Relaxed structures: Al0.75Ga0.25As0.9375P0.0625/AlAs on GaAs(110)

Each layer is strained to the substrate's lattice, and an alloy is one quasirandom cell.

A superlattice of the two layers (Al56As62Ga8P2), relaxed in r2SCAN:
128
Lattice="7.9917 0 0 0 11.302 0 0 0 32.025" pbc="T T T"
Al 7.989 0.001 0.992
As 1.996 4.237 1.004
As 5.997 4.236 0.992
Ga 4 5.659 0.998
Al 7.989 5.662 0.999
As 1.998 9.889 0.991
As 5.994 9.886 1.008
Al 3.998 11.3 0.99
As 4.003 1.399 2.996
As 7.985 1.4 3.001
Al 2 2.811 3.002
Al 5.992 2.824 2.992
As 4.005 7.08 3
As 7.982 7.079 3.001
Al 1.998 8.475 2.992
Al 5.994 8.515 3.046
As 1.994 4.235 4.99
As 5.998 4.237 4.989
Ga 3.994 5.65 4.988
Al 0.001 5.657 4.99
As 1.996 9.891 4.986
P 5.995 9.891 4.996
Ga 4.038 11.267 4.991
Al 7.948 11.269 4.993
Al 5.995 8.517 6.946
As 4.003 1.402 6.983
As 7.985 1.403 6.98
Al 2 2.815 6.981
Al 5.992 2.825 6.986
As 4.008 7.077 6.978
As 7.98 7.075 6.981
Ga 1.999 8.474 6.983
Al 7.988 -0.001 8.984
As 1.997 4.236 8.985
As 5.997 4.237 8.985
Ga 4.002 5.663 8.984
Al 7.987 5.665 8.986
As 1.998 9.889 8.987
As 5.993 9.885 8.986
Al 3.999 11.297 8.984
As 4.002 1.401 10.988
As 7.987 1.402 10.992
Al 2.001 2.816 10.991
Al 5.992 2.825 10.986
As 4.005 7.078 10.99
As 7.983 7.077 10.991
Al 1.998 8.472 10.985
Al 5.994 8.512 11.025
As 1.994 4.236 12.982
As 5.998 4.237 12.985
Al 0.002 5.658 12.982
Ga 3.995 5.652 12.982
As 1.996 9.89 12.98
P 5.996 9.891 12.974
Ga 4.038 11.266 12.983
Al 7.948 11.268 12.982
Al 5.994 8.519 14.926
As 4.004 1.399 14.976
As 7.984 1.399 14.972
Al 1.999 2.809 14.969
Al 5.993 2.823 14.981
As 4.01 7.077 14.975
As 7.979 7.077 14.974
Ga 2 8.475 14.978
Al 7.99 -0.001 16.98
As 1.998 4.235 16.969
As 5.993 4.237 16.981
Al 3.997 5.654 16.976
Al 7.99 5.656 16.975
As 1.998 9.889 16.985
As 5.993 9.886 16.966
Al 3.997 11.3 16.982
As 0.001 1.412 18.984
As 3.994 1.413 18.984
Al 1.998 2.83 18.982
Al 5.994 2.827 18.986
As 0 7.06 18.983
As 3.995 7.061 18.983
Al 1.998 8.476 18.985
Al 5.994 8.476 18.974
Al 0 0.001 20.988
Al 3.995 0.001 20.988
As 1.998 4.237 20.989
As 5.994 4.236 20.991
Al 0 5.652 20.989
Al 3.996 5.652 20.989
As 1.998 9.887 20.989
As 5.994 9.886 20.982
As 0 1.411 22.994
As 3.996 1.411 22.994
Al 1.998 2.826 22.994
Al 5.994 2.826 22.995
As -0.001 7.062 22.994
As 3.996 7.062 22.994
Al 1.998 8.477 22.995
Al 5.994 8.478 22.992
Al 0 0.001 25
Al 3.996 0.001 25
As 1.998 4.237 25
As 5.994 4.237 24.999
Al 0 5.653 25
Al 3.996 5.653 25
As 1.998 9.888 24.999
As 5.994 9.887 25
As 0 1.41 27.005
As 3.996 1.411 27.005
Al 1.998 2.827 27.005
Al 5.994 2.826 27.004
As 0 7.063 27.005
As 3.996 7.063 27.006
Al 1.998 8.478 27.005
Al 5.994 8.479 27.008
Al 0 0.002 29.012
Al 3.996 0.002 29.011
As 1.998 4.237 29.01
As 5.994 4.237 29.008
Al 0 5.652 29.01
Al 3.996 5.65 29.01
As 1.998 9.888 29.01
As 5.993 9.887 29.017
As 0.001 1.415 31.015
As 3.995 1.414 31.014
Al 1.999 2.833 31.019
Al 5.993 2.829 31.013
As 0.001 7.061 31.015
As 3.995 7.064 31.013
Al 1.997 8.478 31.015
Al 5.995 8.477 31.025
